Relaxed structures from a DFT study of these cases:
- an O vacancy near the interface of amorphous HfO2 on amorphous InGaZnO4
- an O vacancy with added F near the interface of amorphous HfO2 on amorphous InGaZnO4

They can include metastable forms and reference structures, such as a clean host or a free molecule. Learned potentials proposed many of the starting structures, and made any amorphous part.

A periodic cell (FGa20Hf40In20O160Zn20, net moment 1 μB), relaxed in r2SCAN:
261
Lattice="11 0 0 0 11 0 0 0 26.3517" pbc="T T T"
O 7.894 1.034 0.069
O 6.068 8.406 0.114
In 1.738 9.324 0.265
O 5.187 0.104 0.502
O 4.394 5.724 0.477
Ga 0.878 4.367 0.723
O 3.447 8.281 0.729
In 9.532 2.205 0.876
O 10.392 5.63 0.946
Zn 5.248 2.044 1.009
O 0.203 7.993 1.134
Zn 6.981 7.5 1.6
O 7.625 9.785 1.567
O 7.192 5.432 1.682
In 1.887 1.065 1.922
In 4.851 9.584 1.855
In 9.702 9.598 1.865
O 0.748 10.321 1.864
O 0.757 2.867 1.991
O 1.848 5.386 2.003
Zn 7.28 0.619 2.066
O 3.668 2.172 2.21
Ga 8.989 5.531 2.275
In 3.632 6.623 2.25
O 8.789 7.473 2.316
O 6.634 2.442 2.365
Ga 0.635 6.782 2.476
O 9.267 0.883 2.641
O 9.226 3.682 2.657
O 5.374 7.761 2.801
Zn 2.943 3.791 2.898
Zn 6.175 4.232 2.865
O 3.202 10.459 2.859
O 1.962 7.841 3.156
O 5.848 10.887 3.407
O 4.507 4.891 3.474
Ga 1.603 9.635 3.587
Zn 4.229 0.957 3.725
O 10.458 5.953 3.675
Zn 8.137 2.475 3.847
In 0.104 3.867 3.795
O 10.332 9.326 3.934
O 1.224 0.654 4.103
O 7.669 6.013 4.528
In 9.128 7.636 4.522
In 10.188 0.416 4.589
O 1.993 4.015 4.594
In 5.798 7.212 4.77
Ga 6.841 10.405 4.847
O 3.677 6.838 4.944
O 6.772 3.287 5.04
O 7.298 8.679 5.008
O 8.165 0.707 5.23
O 10.189 2.663 5.199
O 3.732 1.762 5.398
O 2.053 9.458 5.449
In 3.652 4.819 5.55
Ga 7.264 4.832 5.88
In 2.014 0.66 6.093
Zn 5.423 2.191 6.059
Ga 2.991 8.027 6.117
O 5.966 0.113 6.328
O 5.638 5.621 6.32
O 9.915 7.556 6.478
O 10.955 10.775 6.49
O 4.748 8.493 6.708
Zn 0.391 8.832 6.762
Ga 10.618 3.086 6.942
Ga 7.719 1.005 7.084
O 0.064 4.797 7.426
O 8.333 4.921 7.385
O 1.821 7.454 7.4
Ga 4.865 10.166 7.467
O 0.986 1.96 7.607
O 3.271 4.508 7.571
Ga 9.753 6.129 7.576
O 6.44 2.273 7.703
Zn 5.544 6.985 7.721
O 3.134 10.757 7.709
O 9.174 2.195 7.759
Zn 1.735 5.631 8.076
O 8.441 10.62 8.067
In 10.388 0.417 8.422
O 7.184 7.286 8.679
O 0.587 9.563 8.826
In 7.778 3.491 8.906
O 5.729 10.429 9.045
Zn 1.986 2.312 9.179
Ga 4.184 4.553 9.247
O 4.482 6.466 9.241
In 7.538 9.21 9.249
O 10.236 6.707 9.317
Ga 2.365 10.032 9.253
Zn 5.47 1.411 9.438
O 3.903 2.705 9.571
O 6.072 4.496 9.996
O 3.616 8.935 10.018
O 2.381 5.409 10.102
Ga 10.877 8.365 10.056
O 2.126 0.503 10.28
O 7.159 1.969 10.25
O 10.101 0.944 10.386
In 6.297 6.615 10.541
Ga 3.125 7.161 10.52
O 9.005 3.991 10.564
O 9.252 9.06 10.592
Ga 9.601 5.717 10.753
O 1.29 2.794 10.954
O 1.365 7.909 11.054
O 6.463 8.772 11.078
Ga 4.908 9.859 11.113
O 5.023 0.692 11.301
In 8.324 0.67 11.325
Zn 0.632 0.591 11.562
In 3.359 1.866 11.581
Ga 1.662 4.452 11.627
O 8.155 6.454 11.602
Zn 6.747 3.337 11.672
O 10.96 5.259 11.9
O 4.51 6.768 11.856
O 3.415 3.932 12.206
In 9.863 3.248 12.423
In 8.549 8.453 12.532
O 0.246 9.923 12.542
O 7.929 2.185 12.837
O 4.25 9.449 12.812
Ga 4.417 5.264 12.865
Ga 1.04 8.309 12.946
O 7.953 10.491 12.949
O 6.163 4.554 13.095
O 10.676 1.506 13.162
O 2.535 0.991 13.275
O 1.986 6.675 13.399
O 10.354 7.503 13.39
Zn 5.527 8.302 13.539
O 1.015 3.884 13.591
Zn 7.721 5.791 13.658
O 7.208 7.607 13.852
O 9.28 4.615 13.974
Zn 10.271 10.652 13.966
Hf 0.176 5.735 14.125
Zn 3.275 10.358 14.164
Hf 1.31 2.066 14.425
Hf 7.361 0.909 14.515
O 4.244 5.501 14.703
O 1.867 8.86 14.713
O 5.593 2.153 14.772
Hf 2.987 7.142 15.24
Hf 5.622 4.12 15.268
O 8.912 10.819 15.322
O 4.719 8.217 15.362
O 0.611 0.302 15.495
O 8.296 2.298 15.695
O 1.586 5.72 15.74
O 6.062 10.811 15.681
O 2.737 2.491 15.797
O 10.932 2.764 15.93
O 7.21 5.149 15.866
O 10.152 5.917 15.941
Hf 9.142 4.16 16.139
O 3.317 10.778 16.066
Hf 4.574 1.325 16.44
Hf 9.897 1.081 16.557
Hf 1.371 9.739 16.707
Hf 5.888 9.04 16.797
O 7.599 8.076 16.866
O 4.99 3.557 16.983
O 2.427 7.787 17.128
O 10.839 8.242 17.065
Hf 0.581 6.392 17.399
Hf 1.755 3.098 17.477
O 0.049 4.265 17.737
O 10.523 10.563 17.764
O 5.206 7.345 17.904
O 5.863 1.308 17.985
O 8.538 4.622 17.95
Hf 6.987 6.149 17.957
Hf 9.117 8.771 18.114
O 9.353 1.96 18.289
O 3.419 2.151 18.327
O 1.924 4.996 18.408
O 2.309 10.152 18.376
O 8.011 10.399 18.483
O 0.982 1.754 18.638
O 5.166 9.819 18.575
Hf 5.284 3.025 19.05
O 6.09 4.888 19.091
Hf 3.654 8.41 19.052
O 8.22 7.182 19.171
O 10.627 6.103 19.34
Hf 9.856 3.719 19.382
Hf 9.814 0.371 19.633
Hf 2.617 0.728 19.709
O 1.759 7.714 19.718
Hf 6.405 0.185 19.758
O 10.091 9.057 19.917
O 6.971 2.302 20.045
F 3.492 5.414 19.98
O 4.613 1.193 20.369
Hf 1.444 5.771 20.428
O 8.649 4.681 20.638
O 3.052 9.871 20.643
O 0.657 0.151 20.688
O 9.852 2.104 20.749
O 0.488 4.011 20.724
O 4.376 7.66 20.776
O 8.228 0.08 20.867
O 4.971 3.701 21.037
Hf 9.271 6.621 20.953
Hf 0.867 9.088 21.054
O 2.391 2.122 21.296
O 6.044 9.959 21.505
Hf 7.156 3.579 21.609
O 0.177 7.043 21.739
Hf 4.529 5.739 21.78
O 7.954 7.866 21.827
Hf 0.493 2.195 21.856
O 6.506 5.436 22.162
O 2.448 5.912 22.175
Hf 4.221 9.222 22.298
Hf 4.17 2.252 22.363
Hf 7.962 9.791 22.389
O 2.112 8.691 22.646
O 10.134 9.555 22.589
O 4.038 0.216 22.876
O 6.145 2.317 22.935
O 8.999 5.8 22.924
O 8.522 3.089 23.141
O 5.038 7.412 23.195
O 4.093 4.283 23.261
O 0.703 0.8 23.471
O 0.349 3.352 23.509
Hf 7.262 6.78 23.574
Hf 1.485 7.013 23.56
O 8.575 0.198 23.976
O 7.311 8.788 24.121
O 3.279 2.108 24.334
Hf 9.672 4.391 24.276
Hf 10.437 10.435 24.376
Hf 7.364 1.968 24.547
O 6.143 0.28 24.599
O 0.052 6.023 24.648
O 3.944 9.281 24.59
O 2.912 6.375 24.791
Hf 4.14 0.242 24.925
O 5.885 5.815 24.874
O 0.608 8.64 24.924
Hf 1.216 2.08 25.026
Hf 4.031 4.345 25.242
O 8.429 6.348 25.34
Hf 4.57 7.414 25.368
O 8.295 3.547 25.623
O 5.59 3.072 25.748
Hf 7.279 10.023 25.819
O 10.797 0.846 25.919
O 10.766 3.394 25.917
Hf 10.113 7.268 25.909
O 9.307 9.282 25.918
O 2.285 3.688 26.049
O 2.381 0.397 26.152
Zn 6.939 4.852 26.206

A periodic cell (FGa20Hf40In20O160Zn20, net moment 1 μB), relaxed in r2SCAN:
261
Lattice="11 0 0 0 11 0 0 0 26.3517" pbc="T T T"
O 7.88 0.999 0.076
O 6.031 8.385 0.108
In 1.743 9.319 0.229
O 5.156 0.103 0.506
O 4.363 5.711 0.475
Ga 0.917 4.375 0.699
O 3.415 8.223 0.779
In 9.51 2.198 0.857
Zn 5.245 2.048 1.002
O 10.425 5.632 0.953
O 0.201 8.005 1.1
Zn 6.994 7.499 1.589
O 7.614 9.752 1.571
O 7.179 5.416 1.694
In 4.848 9.576 1.847
In 9.704 9.604 1.845
O 0.752 10.324 1.837
In 1.896 1.061 1.917
O 1.93 5.451 1.914
O 0.849 2.923 2.015
Zn 7.275 0.601 2.059
O 3.681 2.155 2.214
O 6.656 2.44 2.34
Ga 8.989 5.516 2.269
O 8.8 7.456 2.314
Ga 0.615 6.761 2.413
In 3.601 6.702 2.477
O 9.273 0.867 2.623
O 9.24 3.662 2.64
O 5.407 7.773 2.823
Zn 2.924 3.784 2.863
Zn 6.183 4.211 2.915
O 3.192 10.432 2.863
O 1.875 7.834 3.206
O 5.846 10.885 3.398
O 4.493 4.875 3.455
Ga 1.557 9.644 3.585
Zn 4.215 0.936 3.73
O 10.467 5.932 3.652
Zn 8.136 2.467 3.84
In 0.103 3.858 3.809
O 10.348 9.336 3.917
O 1.216 0.659 4.096
O 7.692 6.021 4.547
In 9.167 7.629 4.515
In 10.183 0.416 4.596
O 2 4.075 4.566
In 5.856 7.252 4.808
Ga 6.849 10.419 4.835
O 3.705 6.853 4.874
O 6.747 3.309 5.008
O 7.353 8.707 5.004
O 8.16 0.732 5.219
O 10.186 2.658 5.206
O 3.723 1.759 5.396
O 2.057 9.465 5.438
In 3.67 4.817 5.541
Ga 7.266 4.83 5.889
In 2.011 0.643 6.097
Zn 5.415 2.182 6.064
Ga 2.994 8.024 6.072
O 5.96 0.108 6.313
O 5.639 5.639 6.306
O 9.928 7.535 6.477
O 10.951 10.761 6.491
O 4.762 8.471 6.672
Zn 0.399 8.815 6.775
Ga 10.614 3.073 6.957
Ga 7.723 0.994 7.088
O 1.841 7.424 7.35
O 0.07 4.784 7.424
O 8.336 4.896 7.388
Ga 4.867 10.146 7.452
O 0.986 1.941 7.603
O 3.295 4.51 7.56
Ga 9.755 6.113 7.584
O 6.451 2.268 7.691
Zn 5.524 6.97 7.744
O 3.133 10.723 7.701
O 9.177 2.176 7.769
O 8.442 10.595 8.047
Zn 1.746 5.615 8.078
In 10.381 0.394 8.438
O 7.179 7.264 8.676
O 0.582 9.53 8.818
In 7.776 3.474 8.929
O 5.739 10.41 9.021
Zn 1.994 2.28 9.17
In 7.542 9.188 9.247
Ga 4.181 4.527 9.266
O 4.489 6.438 9.261
O 10.235 6.686 9.323
Ga 2.363 9.994 9.25
Zn 5.476 1.384 9.434
O 3.91 2.668 9.538
O 6.075 4.47 10.007
O 3.626 8.896 9.989
O 2.38 5.384 10.092
Ga 10.871 8.344 10.069
O 2.119 0.465 10.272
O 7.149 1.954 10.271
O 10.07 0.923 10.402
Ga 3.129 7.131 10.542
O 9.018 3.962 10.565
In 6.308 6.586 10.558
O 9.245 9.04 10.593
Ga 9.61 5.69 10.768
O 1.314 2.757 10.943
O 1.372 7.896 11.049
O 6.462 8.759 11.072
Ga 4.898 9.826 11.104
O 5.026 0.654 11.288
In 8.287 0.635 11.354
Zn 0.624 0.589 11.557
In 3.362 1.831 11.565
Ga 1.679 4.412 11.639
O 8.16 6.427 11.606
Zn 6.725 3.316 11.712
O 10.977 5.22 11.892
O 4.518 6.731 11.875
O 3.468 3.909 12.13
In 9.852 3.206 12.424
In 8.544 8.431 12.546
O 0.25 9.915 12.532
O 4.208 9.393 12.776
O 7.905 2.146 12.874
Ga 4.428 5.217 12.892
Ga 1.031 8.293 12.945
O 7.996 10.476 13.001
O 6.153 4.516 13.14
O 10.751 1.523 13.178
O 2.618 0.988 13.305
O 1.98 6.664 13.404
O 10.351 7.474 13.356
Zn 5.483 8.223 13.491
O 1.128 3.887 13.569
Zn 7.737 5.757 13.719
O 7.186 7.589 13.835
O 9.349 4.556 13.962
Zn 10.292 10.676 13.96
Hf 0.162 5.702 14.11
Zn 3.244 10.294 14.137
Hf 1.406 2.096 14.447
Hf 7.397 0.928 14.602
O 4.207 5.488 14.72
O 1.822 8.834 14.71
O 5.622 2.238 15.044
Hf 2.937 7.119 15.26
O 4.686 8.174 15.319
Hf 5.623 4.215 15.406
O 8.952 10.842 15.354
O 0.657 0.281 15.48
O 8.396 2.308 15.715
O 7.309 5.159 15.672
O 6.061 10.795 15.688
O 2.852 2.595 15.831
O 1.541 5.676 15.753
O 0.078 2.753 15.921
O 10.091 5.963 15.892
O 3.317 10.713 16.034
Hf 9.123 4.207 16.215
Hf 4.494 1.236 16.484
Hf 9.985 1.113 16.556
Hf 1.305 9.701 16.712
Hf 5.843 8.999 16.753
O 7.515 7.999 16.937
O 2.4 7.852 17.119
O 10.785 8.229 17.111
O 5.371 4.268 17.343
Hf 0.476 6.326 17.414
Hf 1.698 3.312 17.459
O 10.757 4.263 17.656
O 10.53 10.579 17.781
O 5.086 7.38 17.917
O 5.844 1.446 17.973
O 8.252 4.565 18.003
Hf 9.049 8.718 18.14
Hf 6.769 6.096 18.162
O 9.348 1.921 18.294
O 3.474 2.295 18.263
O 1.934 5.154 18.343
O 2.28 10.23 18.343
O 5.122 9.897 18.485
O 7.975 10.377 18.495
O 1.041 1.92 18.657
Hf 3.578 8.469 18.999
Hf 5.268 3.135 19.102
O 8.161 7.168 19.229
Hf 9.76 3.712 19.359
O 10.581 6.109 19.355
Hf 9.76 0.353 19.633
Hf 6.38 0.222 19.696
Hf 2.594 0.805 19.65
O 5.947 5.286 19.724
O 1.725 7.738 19.714
O 10.042 9.051 19.936
O 6.995 2.363 19.99
F 3.392 4.88 20.112
O 4.591 1.203 20.328
Hf 1.466 5.734 20.345
O 0.635 0.168 20.64
O 3.036 9.896 20.609
O 9.812 2.098 20.747
O 0.439 4.021 20.706
O 8.629 4.69 20.694
O 4.325 7.615 20.698
O 8.165 0.103 20.873
Hf 9.268 6.613 20.968
Hf 0.851 9.097 21.029
O 5.093 3.574 21.118
O 2.385 2.108 21.304
O 6.008 9.931 21.45
Hf 4.639 5.693 21.6
Hf 7.183 3.533 21.654
O 0.173 7.039 21.748
Hf 0.472 2.212 21.819
O 7.907 7.822 21.873
O 2.526 5.998 22.078
Hf 4.199 9.19 22.236
Hf 4.176 2.191 22.341
O 6.486 5.307 22.413
Hf 7.92 9.778 22.37
O 2.097 8.703 22.626
O 10.089 9.557 22.569
O 4.032 0.165 22.878
O 6.163 2.234 22.962
O 9.003 5.802 22.97
O 8.558 3.041 23.17
O 4.031 4.24 23.151
O 5.064 7.42 23.197
O 0.691 0.799 23.453
O 0.362 3.35 23.501
Hf 1.494 6.983 23.474
Hf 7.264 6.776 23.611
O 8.556 0.181 23.967
O 7.311 8.789 24.129
O 3.318 2.108 24.342
Hf 9.697 4.368 24.272
Hf 10.428 10.424 24.346
Hf 7.382 1.917 24.548
O 6.132 0.233 24.61
O 0.066 6.013 24.637
O 3.844 9.268 24.637
O 2.906 6.313 24.776
Hf 4.135 0.226 24.924
O 0.598 8.639 24.893
Hf 1.206 2.063 25.014
O 5.767 5.778 25.022
Hf 4.012 4.269 25.091
Hf 4.49 7.439 25.346
O 8.393 6.352 25.387
O 8.32 3.512 25.637
O 5.598 3.074 25.74
Hf 7.274 9.991 25.821
O 10.772 0.85 25.898
O 10.785 3.385 25.929
Hf 10.121 7.266 25.881
O 9.305 9.278 25.911
O 2.297 3.68 26.011
O 2.364 0.406 26.138
Zn 6.958 4.768 26.232

A periodic cell (FGa20Hf40In20O160Zn20, charge +1), relaxed in r2SCAN:
261
Lattice="11 0 0 0 11 0 0 0 26.3517" pbc="T T T"
O 7.885 0.996 0.12
O 6.068 8.399 0.122
In 1.73 9.305 0.245
O 5.155 0.12 0.51
O 4.39 5.729 0.456
Ga 0.9 4.354 0.712
O 3.446 8.266 0.71
In 9.548 2.201 0.89
O 10.404 5.612 0.931
Zn 5.223 2.068 0.999
O 0.204 7.974 1.123
Zn 6.978 7.484 1.604
O 7.615 9.775 1.586
O 7.185 5.412 1.691
In 4.84 9.569 1.84
In 1.885 1.051 1.918
In 9.713 9.576 1.859
O 0.755 10.302 1.859
O 0.751 2.853 1.984
O 1.865 5.373 1.993
Zn 7.261 0.612 2.051
O 3.661 2.163 2.208
Ga 8.999 5.512 2.251
In 3.643 6.612 2.259
O 8.779 7.458 2.303
O 6.641 2.425 2.354
Ga 0.644 6.765 2.466
O 9.249 0.857 2.645
O 9.224 3.666 2.654
O 5.376 7.757 2.804
Zn 2.95 3.782 2.906
Zn 6.209 4.215 2.931
O 3.211 10.45 2.863
O 1.968 7.83 3.141
O 5.869 10.896 3.384
O 4.515 4.873 3.476
Ga 1.612 9.621 3.584
Zn 4.232 0.95 3.721
O 10.453 5.941 3.654
In 0.103 3.851 3.797
Zn 8.168 2.454 3.879
O 10.322 9.299 3.925
O 1.216 0.634 4.099
O 7.654 5.997 4.533
In 9.121 7.612 4.526
In 10.185 0.38 4.597
O 1.99 4.008 4.591
In 5.788 7.206 4.785
Ga 6.838 10.394 4.844
O 3.669 6.822 4.934
O 6.759 3.282 5.022
O 7.293 8.669 4.993
O 8.159 0.695 5.232
O 10.169 2.649 5.192
O 3.729 1.745 5.394
O 2.054 9.442 5.441
In 3.642 4.809 5.566
Ga 7.253 4.82 5.893
In 2.01 0.634 6.094
Zn 5.416 2.171 6.066
Ga 2.981 8.007 6.116
O 5.955 0.087 6.326
O 5.626 5.606 6.328
O 9.899 7.528 6.483
O 10.947 10.748 6.495
O 4.744 8.461 6.712
Zn 0.376 8.805 6.776
Ga 10.604 3.067 6.942
Ga 7.718 0.978 7.09
O 0.053 4.777 7.428
O 8.323 4.889 7.393
O 1.809 7.434 7.393
Ga 4.857 10.136 7.469
O 0.975 1.937 7.596
O 3.265 4.506 7.588
Ga 9.74 6.106 7.59
O 6.434 2.244 7.709
Zn 5.526 6.955 7.746
O 3.126 10.729 7.708
O 9.164 2.171 7.761
Zn 1.719 5.616 8.097
O 8.434 10.591 8.066
In 10.377 0.397 8.436
O 7.18 7.252 8.684
O 0.565 9.537 8.827
In 7.774 3.467 8.927
O 5.724 10.403 9.053
Zn 1.987 2.287 9.159
Ga 2.344 9.999 9.249
Ga 4.17 4.529 9.278
O 4.491 6.438 9.284
O 10.224 6.683 9.33
In 7.551 9.172 9.252
Zn 5.477 1.402 9.429
O 3.907 2.667 9.543
O 6.069 4.463 10.017
O 3.609 8.9 9.989
O 2.372 5.398 10.11
Ga 10.866 8.341 10.07
O 2.114 0.471 10.274
O 7.144 1.95 10.276
O 10.07 0.942 10.398
Ga 3.122 7.139 10.547
O 8.982 3.97 10.586
In 6.31 6.576 10.561
O 9.243 9.043 10.602
Ga 9.594 5.695 10.777
O 1.32 2.769 10.939
Ga 4.913 9.839 11.037
O 1.365 7.903 11.058
O 6.457 8.748 11.08
O 5.02 0.668 11.277
In 8.296 0.64 11.354
Zn 0.617 0.594 11.554
In 3.348 1.845 11.562
Ga 1.672 4.422 11.647
O 8.153 6.439 11.626
Zn 6.741 3.338 11.712
O 10.961 5.218 11.899
O 4.52 6.766 11.908
O 3.471 3.925 12.127
In 9.842 3.217 12.436
O 0.238 9.925 12.535
In 8.548 8.443 12.556
O 4.259 9.472 12.76
O 7.903 2.155 12.875
Ga 4.431 5.225 12.897
Ga 1.019 8.303 12.947
O 7.995 10.485 13.001
O 6.161 4.537 13.149
O 10.746 1.532 13.176
O 2.615 0.997 13.303
O 1.973 6.671 13.408
O 10.345 7.482 13.367
Zn 5.479 8.225 13.425
O 1.126 3.897 13.571
Zn 7.734 5.781 13.741
O 7.175 7.614 13.851
O 9.336 4.567 13.978
Zn 10.283 10.687 13.961
Hf 0.156 5.71 14.117
Zn 3.233 10.302 14.127
Hf 1.398 2.103 14.444
Hf 7.395 0.941 14.598
O 4.201 5.482 14.726
O 1.834 8.848 14.696
O 5.622 2.243 15.029
Hf 2.937 7.115 15.25
O 4.699 8.173 15.261
Hf 5.629 4.218 15.399
O 8.947 10.851 15.357
O 0.656 0.29 15.481
O 8.389 2.319 15.722
O 7.301 5.192 15.713
O 6.059 10.806 15.682
O 2.847 2.598 15.826
O 1.542 5.681 15.755
O 0.07 2.761 15.919
O 10.092 5.977 15.899
O 3.328 10.713 16.028
Hf 9.134 4.213 16.216
Hf 4.485 1.251 16.471
Hf 9.982 1.118 16.557
Hf 5.845 9.008 16.716
Hf 1.309 9.715 16.708
O 7.518 8.022 16.928
O 2.404 7.866 17.105
O 10.791 8.245 17.106
O 5.352 4.227 17.327
Hf 0.485 6.343 17.418
Hf 1.706 3.33 17.453
O 10.771 4.277 17.649
O 10.537 10.592 17.786
O 5.072 7.38 17.853
O 5.824 1.431 17.977
O 8.265 4.564 18.006
Hf 6.805 6.09 18.118
Hf 9.057 8.736 18.136
O 9.364 1.933 18.3
O 3.47 2.288 18.257
O 1.952 5.17 18.341
O 2.289 10.248 18.335
O 5.149 9.876 18.478
O 7.99 10.398 18.504
O 1.045 1.955 18.672
Hf 3.568 8.478 18.984
Hf 5.255 3.138 19.112
O 8.17 7.162 19.201
O 10.592 6.105 19.349
Hf 9.79 3.719 19.363
Hf 9.758 0.363 19.644
Hf 6.383 0.216 19.707
Hf 2.595 0.814 19.662
O 5.923 5.284 19.662
O 1.718 7.746 19.693
O 10.041 9.054 19.936
O 6.993 2.357 19.977
F 3.388 4.827 20.134
O 4.59 1.208 20.326
Hf 1.482 5.738 20.343
O 0.637 0.174 20.637
O 3.039 9.896 20.598
O 0.45 4.032 20.71
O 8.635 4.689 20.675
O 4.318 7.602 20.657
O 9.811 2.111 20.76
O 8.165 0.116 20.888
Hf 9.281 6.619 20.955
Hf 0.858 9.1 21.022
O 5.122 3.574 21.131
O 2.393 2.114 21.319
O 6.012 9.928 21.438
Hf 4.651 5.694 21.602
Hf 7.213 3.513 21.651
O 0.185 7.054 21.736
Hf 0.478 2.221 21.83
O 7.93 7.839 21.845
O 2.537 6.002 22.072
Hf 4.21 9.186 22.235
O 6.533 5.316 22.331
Hf 4.177 2.212 22.37
Hf 7.935 9.777 22.375
O 2.099 8.716 22.621
O 10.081 9.575 22.578
O 4.055 0.176 22.867
O 9.031 5.793 22.939
O 6.177 2.235 22.974
O 5.071 7.393 23.124
O 8.561 3.046 23.197
O 4.066 4.257 23.189
O 0.683 0.799 23.455
O 0.366 3.355 23.504
Hf 1.509 6.992 23.471
Hf 7.278 6.761 23.581
O 8.54 0.167 24.019
O 7.292 8.781 24.12
O 3.302 2.087 24.343
Hf 9.694 4.381 24.3
Hf 10.435 10.426 24.363
O 6.127 0.263 24.642
Hf 7.372 1.951 24.581
O 0.089 6.013 24.63
O 3.929 9.248 24.566
O 2.934 6.337 24.749
Hf 4.122 0.205 24.918
O 5.866 5.815 24.896
O 0.6 8.641 24.9
Hf 1.212 2.066 25.01
Hf 4.013 4.336 25.159
O 8.438 6.325 25.346
Hf 4.554 7.41 25.333
O 5.602 3.097 25.748
O 8.307 3.526 25.667
Hf 7.293 9.991 25.804
O 10.781 0.844 25.911
O 10.781 3.381 25.913
Hf 10.137 7.25 25.884
O 9.307 9.262 25.933
O 2.295 3.679 26.024
O 2.366 0.374 26.136
Zn 6.909 4.809 26.221
